Relaxed structures from a DFT study of the reaction O-H* + SiMe3(NMe2) → O-SiMe3* + HNMe2 (first ligand exchange) on amorphous HfO2 with 6.7 OH per nm²

They can include metastable forms and reference structures, such as a clean host or a free molecule. Learned potentials proposed many of the starting structures, and made any amorphous part.

A slab (C3H22Hf28O63Si), relaxed in r2SCAN+rVV10 with the first 49 atoms held:
117
Lattice="11.0452 0 0 -0.3012 10.8186 0 0 0 30" pbc="T T F"
H 3.936 6.808 6
O 4.146 7.474 6.655
H 0.503 1.544 7.021
H 2.618 3.776 7.006
O 1.034 0.885 7.479
O 1.971 3.436 7.627
H 6.892 8.544 7.691
O 1.544 9.102 7.87
O 9.528 8.735 8.066
Hf 3.057 7.979 8.209
H 4.377 10.627 8.22
O 2.018 6.307 8.3
O 4.565 9.685 8.312
O 6.901 8.256 8.61
Hf -0.088 9.996 8.558
O 10.165 4.413 8.75
Hf 2.333 1.742 8.914
O 4.261 1.958 8.916
Hf 1.026 4.792 8.981
H 6.879 6.044 8.958
O 9.872 0.572 9.287
O 6.962 5.309 9.578
O 7.57 2.533 9.751
Hf 8.725 8.243 9.782
O 1.72 0.124 9.932
Hf 5.617 9.168 10.042
O 1.548 3.061 10.13
Hf 8.717 4.309 10.109
O 3.958 7.954 10.117
Hf 5.618 2.347 10.356
O 9.403 6.454 10.39
O 10.53 9.066 10.431
O 5.564 0.263 10.567
Hf 8.797 1.012 10.78
O 7.66 9.826 10.836
O 0.983 5.385 10.872
O 5.046 4.194 10.951
O 6.887 7.56 10.973
O 9.74 2.813 11.216
Hf 6.206 5.764 11.69
O 1.466 8.172 11.661
Hf 0.732 10.249 11.7
Hf -0.152 6.857 11.828
Hf 0.517 3.438 11.92
O 7.726 4.499 11.956
O 4.279 2.08 12.061
O 6.846 1.814 12.203
Hf 3.387 7.977 12.179
O 5.192 9.052 12.168
O 9.956 0.164 12.264
O 0.98 1.478 12.339
O 4.174 6.113 12.329
O 2.795 10.176 12.547
Hf 5.154 0.3 12.634
O 10.299 5.038 12.599
Hf 7.388 8.703 12.74
Hf 4.026 4.003 12.767
O 9.409 8.091 12.787
O 2.088 3.876 13.161
O 6.742 6.886 13.465
O 6.69 10.462 13.485
Hf 7.48 3.127 13.612
O 5.773 4.25 13.608
O 0.451 9.904 13.729
O 0.389 6.871 13.922
Hf 10.791 1.065 13.992
O -0.069 3.156 14.234
O 3.016 8.107 14.24
O 8.862 1.729 14.26
O 4.43 0.145 14.529
Hf 10.222 5.153 14.585
O 8.277 4.701 14.799
Hf 10.158 8.596 14.751
O 7.95 8.77 14.824
Hf 2.248 10.082 14.76
H 5.785 4.885 14.912
O 3.202 5.197 15.023
Hf 7.915 0.131 15.138
O 1.575 1.225 15.07
O 6.565 1.87 15.095
Hf 1.866 3.329 15.163
O 3.905 2.856 15.293
Hf 7.41 6.701 15.367
Hf 1.931 6.799 15.376
O 9.632 10.522 15.395
O 9.45 6.844 15.62
O 0.745 5.052 15.824
O 5.871 5.323 15.835
O 0.995 8.617 15.863
Hf 4.931 1.316 16.085
O 3.114 10.671 16.707
O 6.242 10.687 16.695
Hf 4.196 4.658 16.809
O 6.55 7.738 16.87
H 6.149 9.744 16.944
O 2.973 6.45 17.177
O 2.348 3.595 17.251
H 5.933 7.243 17.424
H 2.51 10.736 17.452
O 5.013 2.771 17.611
H 1.671 4.177 17.616
H 7.782 4.301 17.763
H 3.138 6.93 17.991
H 8.245 5.979 18.118
H 5.366 2.802 18.504
O 5.028 5.426 18.478
C 7.897 5.041 18.561
H 8.693 4.693 19.226
Si 6.293 5.286 19.502
H 6.553 7.707 19.91
H 6.341 2.846 20.183
C 6.404 6.83 20.544
C 6.044 3.8 20.631
H 5.005 3.714 20.959
H 5.491 6.984 21.124
H 7.24 6.783 21.245
H 6.661 3.905 21.527

A slab (C3H22Hf28O63Si), relaxed in r2SCAN+rVV10 with the first 49 atoms held:
117
Lattice="11.0452 0 0 -0.3012 10.8186 0 0 0 30" pbc="T T F"
H 3.936 6.808 6
O 4.146 7.474 6.655
H 0.503 1.544 7.021
H 2.618 3.776 7.006
O 1.034 0.885 7.479
O 1.971 3.436 7.627
H 6.892 8.544 7.691
O 1.544 9.102 7.87
O 9.528 8.735 8.066
Hf 3.057 7.979 8.209
H 4.377 10.627 8.22
O 2.018 6.307 8.3
O 4.565 9.685 8.312
O 6.901 8.256 8.61
Hf -0.088 9.996 8.558
O 10.165 4.413 8.75
Hf 2.333 1.742 8.914
O 4.261 1.958 8.916
Hf 1.026 4.792 8.981
H 6.879 6.044 8.958
O 9.872 0.572 9.287
O 6.962 5.309 9.578
O 7.57 2.533 9.751
Hf 8.725 8.243 9.782
O 1.72 0.124 9.932
Hf 5.617 9.168 10.042
O 1.548 3.061 10.13
Hf 8.717 4.309 10.109
O 3.958 7.954 10.117
Hf 5.618 2.347 10.356
O 9.403 6.454 10.39
O 10.53 9.066 10.431
O 5.564 0.263 10.567
Hf 8.797 1.012 10.78
O 7.66 9.826 10.836
O 0.983 5.385 10.872
O 5.046 4.194 10.951
O 6.887 7.56 10.973
O 9.74 2.813 11.216
Hf 6.206 5.764 11.69
O 1.466 8.172 11.661
Hf 0.732 10.249 11.7
Hf -0.152 6.857 11.828
Hf 0.517 3.438 11.92
O 7.726 4.499 11.956
O 4.279 2.08 12.061
O 6.846 1.814 12.203
Hf 3.387 7.977 12.179
O 5.192 9.052 12.168
O 9.961 0.163 12.26
O 0.983 1.478 12.339
O 4.173 6.114 12.329
Hf 5.15 0.3 12.636
O 10.298 5.038 12.594
O 2.799 10.178 12.552
Hf 7.383 8.697 12.744
Hf 4.028 4.003 12.769
O 9.407 8.091 12.789
O 2.089 3.88 13.158
O 6.732 6.886 13.467
O 6.688 10.461 13.486
Hf 7.486 3.126 13.608
O 5.779 4.246 13.601
O 0.453 9.905 13.729
O 0.391 6.873 13.918
Hf 10.791 1.062 13.989
O -0.07 3.154 14.226
O 3.021 8.111 14.243
O 8.862 1.724 14.253
O 4.431 0.169 14.536
Hf 10.228 5.154 14.579
O 8.286 4.697 14.799
Hf 10.158 8.595 14.751
O 7.944 8.765 14.831
Hf 2.253 10.09 14.758
H 5.811 4.845 14.919
O 3.209 5.204 15.015
Hf 7.915 0.128 15.136
O 1.574 1.228 15.069
O 6.574 1.884 15.115
Hf 1.865 3.327 15.154
O 3.912 2.866 15.276
Hf 7.418 6.689 15.374
Hf 1.93 6.805 15.376
O 9.631 10.52 15.393
O 9.458 6.838 15.618
O 0.751 5.048 15.815
O 5.895 5.278 15.843
O 0.996 8.62 15.86
Hf 4.933 1.346 16.096
O 3.106 10.69 16.706
O 6.238 10.683 16.68
Hf 4.191 4.667 16.792
O 6.616 7.642 16.935
H 6.137 9.755 16.965
O 2.353 3.581 17.239
O 2.939 6.434 17.178
H 2.488 10.75 17.44
H 6.027 7.137 17.518
H 1.683 4.162 17.619
O 4.997 2.763 17.696
H 3.175 6.911 17.977
O 4.948 5.585 18.433
H 5.727 5.244 18.876
H 4.632 0.018 19.085
H 6.367 0.273 19.242
H 7.467 3.419 19.206
Si 5.172 2.462 19.331
C 5.392 0.623 19.585
H 2.762 2.51 19.877
C 6.709 3.313 19.986
H 3.497 4.097 20.138
C 3.652 3.022 20.248
H 6.517 4.298 20.418
H 5.319 0.412 20.656
H 7.151 2.71 20.783
H 3.752 2.802 21.315
